Relaxed point defects in MgZnP4 (P41)

Each is one defect in a periodic cell, named by the atoms that it adds and removes. Nearby atoms may have rearranged, and its site needn't be the most stable one. Unless it was free, the lattice is the bulk crystal's, which may come from another functional.

One interstitial P atom (Mg16P65Zn16, charge -3), loosely relaxed in r2SCAN:
97
Lattice="10.3766 0 0 0 10.3766 0 0 0 18.999" pbc="T T T"
Mg 9.547 4.403 0.854
Mg 9.604 9.557 0.942
Mg 4.432 4.387 1.019
P 0.864 6.213 0.978
Mg 4.445 9.598 0.987
P 1.096 0.846 1.069
P 6.268 1.002 1.199
P 6.285 6.152 1.181
P 10.284 2.377 2.091
P 2.355 5.117 2.143
P 2.586 0.041 2.448
P 7.785 5.205 2.434
P 0.122 7.734 2.401
P 5.308 7.688 2.423
P 7.739 10.343 2.428
P 5.365 2.557 2.475
P 1.378 3.485 3.294
P 1.757 8.629 3.524
P 6.965 3.498 3.615
P 6.851 8.66 3.601
Zn 8.647 1.79 3.704
Zn 3.444 6.831 3.743
Zn 3.336 2.09 3.808
Zn 8.663 7.008 3.805
P 3.535 4.575 4.542
Mg 1.107 4.58 5.576
Mg 5.818 4.666 5.59
Mg 0.841 9.678 5.628
Mg 5.92 9.677 5.737
P 4.15 1.146 5.904
P 9.434 1.154 5.872
P 9.45 6.293 5.956
P 4.284 6.705 6.167
P 7.864 0.229 7.125
P 5.143 2.687 7.079
P 10.366 2.729 7.05
P 10.353 7.872 7.145
P 2.619 0.252 7.205
P 7.784 5.441 7.151
P 2.692 5.623 7.298
P 5.246 8.083 7.546
P 6.829 1.785 8.257
P 1.625 1.85 8.296
Zn 8.516 3.528 8.412
Zn 3.356 3.593 8.427
P 6.978 7.015 8.453
P 1.611 7.114 8.461
Zn 8.614 8.741 8.501
Zn 3.275 8.814 8.657
Mg 5.946 0.739 10.36
Mg 0.78 0.767 10.407
Mg 0.703 5.917 10.429
Mg 5.914 5.936 10.42
P 9.281 4.114 10.647
P 4.111 4.128 10.66
P 9.354 9.347 10.687
P 4.105 9.392 10.772
P 5.026 2.556 11.916
P 10.207 2.574 11.931
P 2.598 5.084 11.883
P 7.782 5.069 11.891
P 10.207 7.745 11.941
P 5.011 7.768 11.949
P 7.799 10.269 11.875
P 2.585 10.317 11.979
P 3.46 1.638 13.115
P 8.641 1.586 13.066
P 3.441 6.775 13.076
P 8.625 6.775 13.066
Zn 6.915 3.278 13.249
Zn 1.728 3.322 13.273
Zn 1.718 8.472 13.271
Zn 6.916 8.483 13.26
Mg 4.496 0.674 15.184
Mg 9.645 0.691 15.186
Mg 4.455 5.859 15.184
Mg 9.657 5.864 15.165
P 6.229 4.044 15.387
P 1.073 4.069 15.43
P 6.264 9.229 15.425
P 1.059 9.271 15.394
P 0.121 2.542 16.642
P 5.303 2.539 16.646
P 7.795 4.974 16.62
P 0.112 7.745 16.598
P 2.641 10.161 16.642
P 2.635 4.979 16.693
P 5.299 7.72 16.652
P 7.816 10.152 16.687
P 8.746 3.388 17.745
P 3.612 3.402 17.83
P 3.597 8.595 17.807
P 8.787 8.556 17.794
Zn 1.921 1.666 18.016
Zn 7.086 6.836 18.032
Zn 1.866 6.903 17.979
Zn 7.069 1.662 18.051

One interstitial P atom (Mg16P65Zn16, charge +2, atomic moments summing to 0.5 μB), loosely relaxed in r2SCAN:
97
Lattice="10.3766 0 0 0 10.3766 0 0 0 18.999" pbc="T T T"
Mg 5.636 4.028 0.266
Mg 9.743 4.453 0.931
Mg 4.497 9.659 0.933
P 3.03 3.514 0.96
Mg 9.67 9.573 0.992
P 1.056 1.003 1.225
P 6.322 1.061 1.222
P 1.108 6.283 1.152
P 6.384 6.274 1.175
P 2.651 5.27 2.328
P 2.634 0.109 2.405
P 7.824 0.098 2.444
P 7.883 5.318 2.401
P 5.406 7.81 2.42
P 0.184 2.613 2.457
P 5.45 2.672 2.506
P 0.258 7.772 2.511
P 1.769 3.615 3.569
P 7.034 3.654 3.618
P 1.84 8.775 3.602
P 6.962 8.77 3.588
Zn 3.482 1.896 3.801
Zn 8.688 1.89 3.835
Zn 3.598 7.117 3.81
Zn 8.699 7.074 3.835
Mg 0.717 4.498 5.729
Mg 5.925 4.494 5.726
Mg 0.737 9.661 5.709
Mg 5.911 9.667 5.712
P 4.121 1.104 5.937
P 9.31 1.087 5.962
P 4.12 6.272 5.955
P 9.3 6.286 5.971
P 2.56 0.189 7.199
P 7.741 0.181 7.209
P 5.065 2.621 7.151
P 10.252 2.616 7.162
P 2.553 5.374 7.212
P 7.743 5.375 7.228
P 5.054 7.806 7.161
P 10.25 7.812 7.168
P 1.567 1.751 8.33
P 6.747 1.752 8.328
P 1.561 6.943 8.336
P 6.742 6.944 8.338
Zn 3.273 3.464 8.536
Zn 8.455 3.464 8.549
Zn 3.266 8.66 8.545
Zn 8.455 8.654 8.547
Mg 0.679 0.72 10.446
Mg 5.852 0.724 10.437
Mg 0.656 5.908 10.439
Mg 5.852 5.905 10.443
P 4.057 4.105 10.693
P 9.228 4.116 10.708
P 4.051 9.311 10.706
P 9.254 9.299 10.694
P 2.541 5.076 11.893
P 7.718 5.08 11.926
P 2.546 10.271 11.931
P 7.735 10.272 11.888
P 4.962 2.555 11.967
P 10.146 2.556 11.956
P 4.967 7.746 11.952
P 10.15 7.74 11.964
P 3.395 1.593 13.113
P 8.571 1.582 13.079
P 3.394 6.762 13.072
P 8.559 6.787 13.087
Zn 1.675 3.299 13.251
Zn 6.855 3.28 13.269
Zn 1.688 8.461 13.261
Zn 6.858 8.507 13.26
Mg 9.66 0.688 15.127
Mg 4.474 0.761 15.229
Mg 4.458 5.92 15.167
Mg 9.605 5.927 15.182
P 1.015 4.103 15.411
P 1.071 9.272 15.415
P 6.248 9.311 15.438
P 6.236 4.085 15.493
P 0.068 2.58 16.61
P 0.101 7.786 16.646
P 7.789 5.014 16.74
P 2.537 5.099 16.661
P 5.307 7.785 16.653
P 2.622 10.194 16.674
P 7.829 10.22 16.672
P 5.317 2.655 16.83
P 8.811 3.446 17.839
P 3.358 3.45 17.779
P 3.612 8.645 17.824
P 8.811 8.667 17.825
Zn 1.717 1.573 18.002
Zn 1.881 6.987 18.028
Zn 7.113 6.991 18.033
Zn 7.2 1.652 18.086

Mg in place of one P atom (Mg17P63Zn16, charge +1), relaxed in r2SCAN:
96
Lattice="10.3766 0 0 0 10.3766 0 0 0 18.999" pbc="T T T"
Mg 5.924 3.983 0.126
Mg 4.438 9.665 0.911
Mg 9.851 4.571 0.957
P 1.312 6.29 1.032
Mg 9.724 9.584 0.989
P 1.049 1.09 1.229
P 6.28 1.053 1.184
P 6.182 6.3 1.197
Mg 3.146 4.577 1.579
P 7.764 5.305 2.29
P 2.595 0.108 2.392
P 7.806 0.112 2.401
P 5.326 2.68 2.385
P 0.32 7.689 2.398
P 0.214 2.686 2.504
P 5.321 7.874 2.495
P 6.927 3.63 3.511
P 1.916 3.573 3.563
P 1.716 8.849 3.595
P 6.98 8.772 3.577
Zn 8.735 7.043 3.719
Zn 8.667 1.923 3.767
Zn 3.393 1.806 3.872
Zn 3.566 7.496 4.099
Mg 0.775 4.442 5.611
Mg 5.898 4.446 5.665
Mg 5.969 9.636 5.739
Mg 0.663 9.708 5.711
P 9.261 1.13 5.939
P 9.312 6.249 5.901
P 4.15 1.03 5.96
P 4.095 6.242 5.986
P 5.051 2.594 7.146
P 10.25 2.633 7.14
P 10.229 7.784 7.119
P 2.544 0.153 7.193
P 7.754 0.191 7.239
P 7.735 5.345 7.157
P 2.511 5.354 7.224
P 5.054 7.774 7.176
P 1.551 1.731 8.31
P 6.738 1.758 8.343
P 1.529 6.938 8.328
P 6.761 6.9 8.316
Zn 3.256 3.442 8.534
Zn 8.452 3.47 8.521
Zn 3.246 8.645 8.547
Zn 8.46 8.624 8.533
Mg 0.66 0.716 10.435
Mg 5.84 0.723 10.442
Mg 0.639 5.908 10.446
Mg 5.845 5.894 10.435
P 4.04 4.101 10.694
P 9.207 4.119 10.696
P 4.045 9.302 10.695
P 9.248 9.276 10.695
P 10.132 2.558 11.945
P 2.526 5.075 11.898
P 7.701 5.07 11.93
P 4.957 7.737 11.949
P 2.539 10.273 11.909
P 7.723 10.256 11.879
P 4.951 2.554 11.97
P 10.139 7.728 11.986
P 3.375 1.593 13.103
P 8.559 1.574 13.062
P 3.384 6.762 13.081
P 8.546 6.768 13.106
Zn 1.651 3.302 13.274
Zn 6.842 3.273 13.292
Zn 1.683 8.486 13.267
Zn 6.852 8.499 13.263
Mg 4.447 0.775 15.228
Mg 9.644 0.768 15.151
Mg 4.444 5.92 15.192
Mg 9.582 5.907 15.224
P 6.24 9.34 15.413
P 1.051 9.37 15.385
P 1.03 4.109 15.454
P 6.208 4.07 15.518
P 0.071 7.849 16.557
P 5.282 7.828 16.624
P 0.096 2.595 16.676
P 2.572 5.089 16.7
P 7.821 10.237 16.659
P 2.595 10.272 16.682
P 5.244 2.633 16.833
P 7.737 5.007 16.814
P 3.579 8.686 17.78
P 8.806 8.683 17.811
P 8.815 3.46 17.906
Zn 1.807 7.046 17.933
P 3.467 3.584 17.976
Zn 7.162 1.639 18.054
Zn 1.84 1.73 18.084
Zn 7.041 7.047 18.064

Mg in place of one P atom (Mg17P63Zn16, charge +3), relaxed in r2SCAN:
96
Lattice="10.3766 0 0 0 10.3766 0 0 0 18.999" pbc="T T T"
Mg 9.641 4.533 0.881
Mg 4.434 9.734 0.903
Mg 9.719 9.681 0.967
P 6.302 1.091 1.156
P 1.048 1.211 1.242
P 5.989 6.292 1.24
Mg 3.7 4.625 1.35
P 1.212 6.102 1.44
P 7.645 5.345 2.283
P 2.564 0.168 2.386
P 7.813 0.185 2.412
P 5.351 2.729 2.354
P 0.167 2.784 2.474
P 0.262 7.791 2.459
P 5.274 7.977 2.521
P 1.637 4.394 2.921
P 6.887 3.687 3.548
P 1.697 8.934 3.632
P 6.946 8.852 3.58
Zn 8.656 7.124 3.741
Zn 3.764 1.63 3.77
Zn 8.604 2.004 3.819
Zn 3.551 7.591 4.144
Mg 0.764 4.573 5.487
Mg 5.881 4.517 5.714
Mg 5.957 9.698 5.782
Mg 0.647 9.77 5.752
P 9.253 1.18 5.928
P 9.27 6.301 5.881
P 4.123 1.133 5.99
P 4.085 6.299 5.978
P 10.286 2.711 7.056
P 10.21 7.823 7.1
P 2.533 0.214 7.209
P 5.069 2.662 7.182
P 2.495 5.377 7.177
P 7.729 5.398 7.171
P 5.033 7.825 7.187
P 7.761 0.252 7.252
P 1.521 1.798 8.301
P 1.497 6.949 8.298
P 6.745 6.951 8.323
P 6.76 1.818 8.368
Zn 3.247 3.485 8.548
Zn 8.504 3.531 8.511
Zn 8.461 8.657 8.545
Zn 3.217 8.659 8.565
Mg 0.662 0.712 10.436
Mg 5.843 0.708 10.448
Mg 0.65 5.905 10.44
Mg 5.854 5.889 10.441
P 4.047 4.093 10.704
P 9.237 4.102 10.711
P 4.022 9.296 10.716
P 9.25 9.268 10.712
P 2.527 5.063 11.898
P 7.716 5.055 11.924
P 4.944 7.721 11.949
P 7.721 10.236 11.902
P 2.515 10.256 11.946
P 4.949 2.532 11.974
P 10.142 2.535 11.962
P 10.145 7.714 11.992
P 8.573 1.545 13.088
P 3.381 1.57 13.122
P 3.376 6.744 13.083
P 8.564 6.739 13.118
Zn 6.859 3.249 13.258
Zn 1.668 3.276 13.259
Zn 1.665 8.447 13.306
Zn 6.848 8.444 13.253
Mg 9.673 0.613 15.133
Mg 4.406 0.643 15.222
Mg 4.429 5.855 15.159
Mg 9.613 5.87 15.227
P 6.221 9.226 15.437
P 6.201 4.017 15.469
P 1.056 4.053 15.459
P 1.044 9.166 15.53
P 0.125 2.504 16.626
P 5.251 7.724 16.648
P 2.61 4.98 16.728
P 7.835 10.094 16.66
P 5.282 2.534 16.76
P 7.717 4.944 16.786
P 0.075 7.678 16.775
P 2.59 10.127 16.77
P 8.818 3.364 17.822
P 3.593 8.561 17.889
P 8.758 8.579 17.916
Zn 7.175 1.529 17.965
P 3.569 3.464 17.951
Zn 1.857 1.675 18.06
Zn 1.894 6.807 18.095
Zn 6.965 6.975 18.104
Mg 6.237 3.941 18.924

Mg in place of one P atom (Mg17P63Zn16, charge -1), relaxed in r2SCAN:
96
Lattice="10.3766 0 0 0 10.3766 0 0 0 18.999" pbc="T T T"
P 1.044 1.203 0.935
Mg 4.502 4.506 0.882
Mg 4.483 9.733 0.943
Mg 9.724 9.72 0.922
P 6.382 1.069 1.141
Mg 9.682 4.103 1.203
P 1.069 6.081 1.242
P 6.282 6.327 1.185
P 2.5 0.23 2.292
P 5.378 2.618 2.322
P 7.893 0.218 2.442
P 7.769 5.297 2.382
P 0.164 7.774 2.366
P 2.782 5.426 2.451
P 5.42 7.926 2.461
Mg 0.83 2.355 3.142
P 1.68 8.882 3.475
P 6.814 3.672 3.551
P 7.012 8.873 3.577
Zn 3.607 1.87 3.731
Zn 8.658 7.101 3.736
Zn 8.645 2.18 3.76
Zn 3.474 7.285 3.752
P 2.532 3.961 4.048
Mg 0.695 4.523 5.646
Mg 5.605 4.524 5.569
Mg 0.611 9.677 5.638
Mg 5.916 9.664 5.698
P 4.093 1.053 5.915
P 9.21 1.156 5.878
P 9.243 6.291 5.899
P 3.986 6.416 5.955
P 2.478 0.182 7.142
P 4.999 2.611 7.102
P 10.204 2.642 7.098
P 7.611 5.363 7.078
P 10.162 7.818 7.133
P 7.703 0.21 7.227
P 2.453 5.46 7.247
P 4.997 7.864 7.188
P 1.505 1.761 8.275
P 6.691 1.794 8.309
P 6.693 6.92 8.288
Zn 8.398 3.52 8.444
P 1.477 7.024 8.368
Zn 3.223 3.486 8.48
Zn 8.382 8.647 8.517
Zn 3.203 8.716 8.538
Mg 0.674 0.673 10.389
Mg 5.866 0.712 10.418
Mg 0.657 5.882 10.432
Mg 5.859 5.87 10.401
P 9.231 4.085 10.638
P 4.067 4.066 10.658
P 9.249 9.244 10.67
P 4.057 9.295 10.683
P 10.162 2.52 11.893
P 2.562 5.046 11.864
P 7.738 5.045 11.877
P 4.981 7.715 11.917
P 2.542 10.239 11.9
P 7.744 10.229 11.874
P 4.98 2.531 11.96
P 10.16 7.702 11.962
P 8.613 1.536 13.05
P 3.398 1.554 13.079
P 3.429 6.719 13.059
P 8.585 6.724 13.082
Zn 1.685 3.267 13.234
Zn 6.916 3.264 13.28
Zn 1.71 8.422 13.269
Zn 6.879 8.443 13.258
Mg 9.696 0.653 15.147
Mg 4.521 0.675 15.153
Mg 4.52 5.861 15.175
Mg 9.653 5.878 15.209
P 1.087 4.093 15.38
P 1.1 9.203 15.423
P 6.279 9.225 15.424
P 6.349 4.08 15.454
P 0.157 2.552 16.565
P 5.359 2.553 16.615
P 2.659 4.987 16.649
P 2.699 10.117 16.625
P 7.855 10.158 16.649
P 0.141 7.727 16.676
P 5.339 7.72 16.662
P 7.884 4.969 16.778
P 3.651 3.408 17.767
P 3.637 8.582 17.838
P 8.83 8.624 17.827
Zn 1.968 1.653 17.865
P 8.9 3.366 17.857
Zn 7.153 1.684 17.984
Zn 1.89 6.822 18.088
Zn 7.133 6.913 18.058

Mg in place of one P atom (Mg17P63Zn16, charge +2, atomic moments summing to 0.5 μB), relaxed in r2SCAN:
96
Lattice="10.3766 0 0 0 10.3766 0 0 0 18.999" pbc="T T T"
Mg 6.014 3.99 0.022
Mg 4.449 9.671 0.904
Mg 9.825 4.546 0.968
Mg 9.702 9.544 1.007
P 1.358 6.212 1.145
P 1.029 1.054 1.201
P 6.283 1.059 1.171
P 6.151 6.286 1.203
Mg 3.341 4.508 1.51
P 7.752 5.32 2.295
P 2.592 0.125 2.371
P 7.795 0.121 2.408
P 5.344 2.711 2.351
P 0.358 7.663 2.435
P 0.173 2.616 2.496
P 5.312 7.882 2.491
P 1.816 3.596 3.481
P 6.908 3.658 3.521
P 6.962 8.783 3.579
P 1.73 8.88 3.604
Zn 8.716 7.055 3.738
Zn 3.457 1.859 3.775
Zn 8.594 1.928 3.796
Zn 3.578 7.525 4.109
Mg 0.748 4.491 5.619
Mg 5.896 4.488 5.684
Mg 0.656 9.73 5.719
Mg 5.932 9.685 5.728
P 4.105 1.11 5.928
P 9.251 1.146 5.938
P 9.292 6.279 5.911
P 4.091 6.271 5.988
P 5.039 2.636 7.144
P 10.241 2.656 7.131
P 10.22 7.812 7.12
P 2.537 0.195 7.184
P 7.73 0.219 7.228
P 2.505 5.379 7.219
P 7.727 5.375 7.176
P 5.047 7.811 7.17
P 1.536 1.762 8.31
P 6.721 1.787 8.339
P 6.748 6.938 8.32
P 1.52 6.964 8.323
Zn 3.249 3.466 8.542
Zn 8.446 3.493 8.535
Zn 3.244 8.667 8.549
Zn 8.451 8.656 8.534
Mg 0.66 0.726 10.44
Mg 5.84 0.732 10.445
Mg 0.642 5.92 10.444
Mg 5.85 5.907 10.441
P 4.044 4.113 10.695
P 9.214 4.126 10.707
P 4.038 9.316 10.704
P 9.248 9.287 10.694
P 2.529 5.087 11.895
P 7.703 5.075 11.939
P 4.957 7.747 11.948
P 2.529 10.279 11.923
P 7.727 10.267 11.881
P 4.947 2.561 11.97
P 10.135 2.564 11.953
P 10.139 7.736 11.984
P 3.374 1.601 13.107
P 8.565 1.577 13.073
P 3.388 6.767 13.08
P 8.552 6.774 13.11
Zn 1.656 3.315 13.267
Zn 6.842 3.268 13.286
Zn 1.68 8.476 13.273
Zn 6.856 8.5 13.256
Mg 9.658 0.715 15.14
Mg 4.44 0.732 15.211
Mg 4.444 5.895 15.177
Mg 9.584 5.898 15.228
P 1.05 9.292 15.43
P 6.246 9.313 15.418
P 6.211 4.045 15.517
P 1.035 4.101 15.457
P 0.086 7.784 16.642
P 5.28 7.799 16.617
P 0.097 2.571 16.65
P 2.588 5.05 16.712
P 2.596 10.23 16.695
P 7.838 10.188 16.663
P 5.265 2.584 16.816
P 7.732 4.981 16.824
P 8.793 8.637 17.843
P 3.599 8.659 17.799
P 8.829 3.427 17.899
Zn 7.188 1.598 18.034
P 3.497 3.533 17.963
Zn 1.874 6.979 17.995
Zn 1.829 1.706 18.055
Zn 7.017 7.022 18.065

Zn in place of one P atom (Mg16P63Zn17, charge +1), relaxed in r2SCAN:
96
Lattice="10.3766 0 0 0 10.3766 0 0 0 18.999" pbc="T T T"
Mg 4.698 4.391 0.807
Mg 9.689 4.508 0.902
P 1.024 6.411 0.933
Mg 4.497 9.665 0.854
Mg 9.688 9.656 0.91
P 1.102 1.084 1.171
P 6.302 1.077 1.164
P 6.302 6.279 1.174
P 2.626 0.087 2.339
P 7.805 0.105 2.376
Zn 2.01 5.034 2.355
P 7.803 5.291 2.381
P 0.206 7.803 2.421
P 5.372 7.851 2.414
P 0.213 2.629 2.482
P 5.379 2.615 2.452
P 6.961 3.596 3.567
P 1.751 8.827 3.554
P 6.958 8.794 3.562
Zn 3.575 1.727 3.796
Zn 8.654 1.871 3.77
P 1.844 3.343 3.764
Zn 8.665 7.065 3.766
Zn 3.623 7.437 3.994
Mg 0.711 4.45 5.723
Mg 5.916 4.441 5.687
Mg 5.965 9.633 5.723
Mg 0.704 9.681 5.692
P 9.293 1.101 5.928
P 4.111 6.236 5.943
P 9.307 6.27 5.911
P 4.155 1.021 5.957
P 5.065 2.577 7.14
P 5.06 7.764 7.147
P 10.251 7.788 7.128
P 2.555 0.149 7.189
P 7.763 0.176 7.21
P 10.237 2.596 7.168
P 2.54 5.349 7.204
P 7.746 5.352 7.173
P 1.566 1.721 8.31
P 6.756 1.739 8.325
P 1.554 6.925 8.316
P 6.765 6.914 8.311
Zn 3.274 3.428 8.525
Zn 8.452 3.454 8.535
Zn 3.264 8.633 8.53
Zn 8.471 8.632 8.527
Mg 0.68 0.699 10.425
Mg 5.87 0.702 10.428
Mg 0.673 5.888 10.43
Mg 5.868 5.887 10.425
P 4.071 4.09 10.666
P 9.254 4.096 10.672
P 4.083 9.277 10.661
P 9.265 9.275 10.672
P 4.985 2.54 11.935
P 10.169 2.539 11.932
P 2.557 5.054 11.874
P 7.74 5.055 11.884
P 4.989 7.726 11.935
P 10.173 7.722 11.94
P 2.571 10.248 11.865
P 7.747 10.242 11.872
P 8.589 1.564 13.045
P 3.411 1.561 13.055
P 3.413 6.745 13.053
P 8.591 6.748 13.055
Zn 1.702 3.266 13.247
Zn 1.716 8.465 13.232
Zn 6.883 3.271 13.262
Zn 6.897 8.467 13.254
Mg 9.637 0.723 15.149
Mg 4.487 5.887 15.147
Mg 9.644 5.876 15.145
Mg 4.478 0.725 15.166
P 1.062 4.077 15.4
P 6.264 4.073 15.438
P 1.076 9.336 15.35
P 6.272 9.294 15.399
P 0.094 7.815 16.517
P 0.104 2.578 16.624
P 2.613 5.03 16.637
P 5.315 7.778 16.604
P 2.621 10.23 16.648
P 5.292 2.59 16.673
P 7.822 5.007 16.688
P 7.816 10.211 16.675
P 8.809 3.438 17.817
P 3.558 3.469 17.807
Zn 1.88 6.983 17.836
P 3.61 8.643 17.753
P 8.824 8.635 17.778
Zn 1.868 1.724 17.997
Zn 7.103 1.721 18.01
Zn 7.106 6.929 17.98

Zn in place of one P atom (Mg16P63Zn17, charge -1), relaxed in r2SCAN:
96
Lattice="10.3766 0 0 0 10.3766 0 0 0 18.999" pbc="T T T"
Mg 4.481 4.495 0.892
Mg 4.505 9.688 0.919
Mg 9.746 9.738 0.936
P 6.349 1.073 1.143
P 1.117 1.169 1.087
Mg 9.599 4.29 1.107
P 1.058 6.134 1.204
P 6.265 6.315 1.186
P 2.599 0.14 2.32
P 5.348 2.618 2.343
P 7.855 0.182 2.418
P 7.732 5.306 2.416
P 2.711 5.371 2.432
P 0.172 7.793 2.384
P 5.39 7.892 2.461
Zn 0.472 2.625 2.852
P 1.719 8.847 3.504
P 6.793 3.658 3.565
P 6.982 8.849 3.57
Zn 3.54 1.859 3.73
Zn 8.611 2.138 3.721
Zn 8.658 7.109 3.744
Zn 3.458 7.196 3.757
P 2.222 3.809 3.862
Mg 0.644 9.708 5.624
Mg 0.707 4.518 5.662
Mg 5.738 4.521 5.656
Mg 5.905 9.677 5.683
P 4.097 1.076 5.916
P 9.228 1.16 5.874
P 9.266 6.301 5.906
P 4.014 6.356 5.951
P 5.018 2.606 7.127
P 10.218 2.638 7.105
P 7.676 5.375 7.134
P 10.208 7.825 7.12
P 2.503 0.185 7.152
P 7.721 0.205 7.201
P 5.019 7.838 7.155
P 2.482 5.428 7.253
P 1.517 1.755 8.285
P 6.721 1.779 8.313
P 6.714 6.94 8.299
P 1.515 7.015 8.355
Zn 3.238 3.466 8.5
Zn 8.436 3.495 8.478
Zn 3.243 8.708 8.524
Zn 8.43 8.652 8.503
Mg 0.687 0.681 10.399
Mg 5.884 0.709 10.421
Mg 0.68 5.89 10.427
Mg 5.875 5.878 10.409
P 4.076 4.075 10.667
P 9.259 4.087 10.655
P 4.08 9.29 10.677
P 9.261 9.256 10.672
P 10.185 2.525 11.914
P 7.754 5.044 11.882
P 2.57 5.053 11.875
P 4.999 7.72 11.929
P 2.565 10.243 11.889
P 7.757 10.236 11.883
P 4.988 2.529 11.953
P 10.176 7.71 11.956
P 8.625 1.545 13.058
P 3.415 1.552 13.082
P 3.437 6.732 13.063
P 8.604 6.727 13.08
Zn 1.707 3.27 13.252
Zn 6.913 3.26 13.275
Zn 1.721 8.442 13.267
Zn 6.902 8.447 13.265
Mg 4.509 0.672 15.17
Mg 9.692 0.666 15.164
Mg 4.513 5.859 15.174
Mg 9.661 5.876 15.207
P 1.085 4.078 15.399
P 6.336 4.078 15.443
P 1.103 9.228 15.42
P 6.284 9.233 15.423
P 0.158 2.546 16.603
P 5.347 2.557 16.615
P 5.343 7.72 16.648
P 2.657 4.984 16.655
P 0.139 7.741 16.659
P 2.683 10.137 16.656
P 7.852 10.162 16.661
P 7.871 4.975 16.759
P 3.644 3.407 17.776
P 8.871 3.371 17.845
P 3.637 8.575 17.821
P 8.838 8.629 17.836
Zn 1.938 1.658 17.962
Zn 7.128 1.682 17.989
Zn 1.89 6.841 18.062
Zn 7.129 6.917 18.06

P in place of one Mg atom (Mg15P65Zn16, charge +1), relaxed in r2SCAN:
96
Lattice="10.3766 0 0 0 10.3766 0 0 0 18.999" pbc="T T T"
Mg 9.749 4.494 0.858
Mg 4.509 9.715 0.87
P 4.611 4.591 0.973
Mg 9.679 9.624 0.956
P 6.252 1.221 1.127
P 1.276 6.219 1.123
P 1.088 1.067 1.178
P 6.259 6.327 1.341
P 7.785 0.295 2.346
P 2.653 0.154 2.357
P 0.257 2.696 2.416
P 5.36 2.904 2.386
P 2.863 5.307 2.374
P 7.897 5.379 2.392
P 0.353 7.756 2.426
P 5.443 7.988 2.527
P 1.883 3.636 3.505
P 6.989 3.771 3.576
P 1.848 8.832 3.563
P 7.061 8.948 3.593
Zn 3.5 1.911 3.771
Zn 8.682 2.008 3.772
Zn 3.596 7.203 3.841
Zn 8.758 7.174 3.773
Mg 0.77 4.528 5.641
Mg 5.924 4.536 5.735
Mg 0.732 9.699 5.661
Mg 5.955 9.693 5.729
P 4.155 1.114 5.905
P 9.307 1.133 5.895
P 9.325 6.312 5.913
P 4.131 6.31 5.952
P 5.086 2.631 7.132
P 10.292 2.644 7.092
P 10.28 7.826 7.12
P 2.579 0.191 7.154
P 7.785 0.21 7.202
P 2.566 5.387 7.193
P 7.785 5.388 7.196
P 5.089 7.821 7.161
P 1.577 1.752 8.285
P 6.773 1.77 8.316
P 6.781 6.947 8.326
P 1.564 6.95 8.317
Zn 3.288 3.466 8.52
Zn 8.51 3.466 8.516
Zn 3.282 8.66 8.531
Zn 8.502 8.655 8.52
Mg 0.694 0.699 10.416
Mg 5.873 0.692 10.42
Mg 0.68 5.872 10.422
Mg 5.879 5.882 10.435
P 4.077 4.08 10.677
P 9.26 4.074 10.691
P 4.066 9.273 10.691
P 9.269 9.275 10.676
P 4.977 2.513 11.939
P 2.556 5.041 11.88
P 7.743 5.037 11.9
P 10.162 7.699 11.929
P 2.548 10.231 11.902
P 7.743 10.229 11.877
P 10.166 2.51 11.951
P 4.976 7.708 11.953
P 3.407 1.545 13.077
P 8.581 1.538 13.071
P 3.396 6.728 13.072
P 8.595 6.735 13.07
Zn 1.699 3.257 13.266
Zn 6.864 3.255 13.278
Zn 1.673 8.425 13.258
Zn 6.89 8.449 13.267
Mg 4.442 0.647 15.184
Mg 9.608 0.611 15.164
Mg 4.411 5.822 15.189
Mg 9.607 5.829 15.183
P 1.046 4.044 15.419
P 1.006 9.159 15.427
P 6.259 9.229 15.44
P 6.192 4.02 15.453
P 0.037 2.53 16.577
P 5.271 7.715 16.626
P 2.574 10.099 16.638
P 5.25 2.505 16.682
P 2.623 4.868 16.731
P 7.746 4.969 16.692
P 0.072 7.668 16.684
P 7.8 10.13 16.737
P 3.468 3.205 17.836
P 8.791 3.418 17.801
P 3.603 8.582 17.807
Zn 1.766 1.567 17.924
Zn 1.942 6.838 17.944
P 8.758 8.547 17.879
Zn 7.095 1.721 17.968
Zn 6.995 6.837 18.043
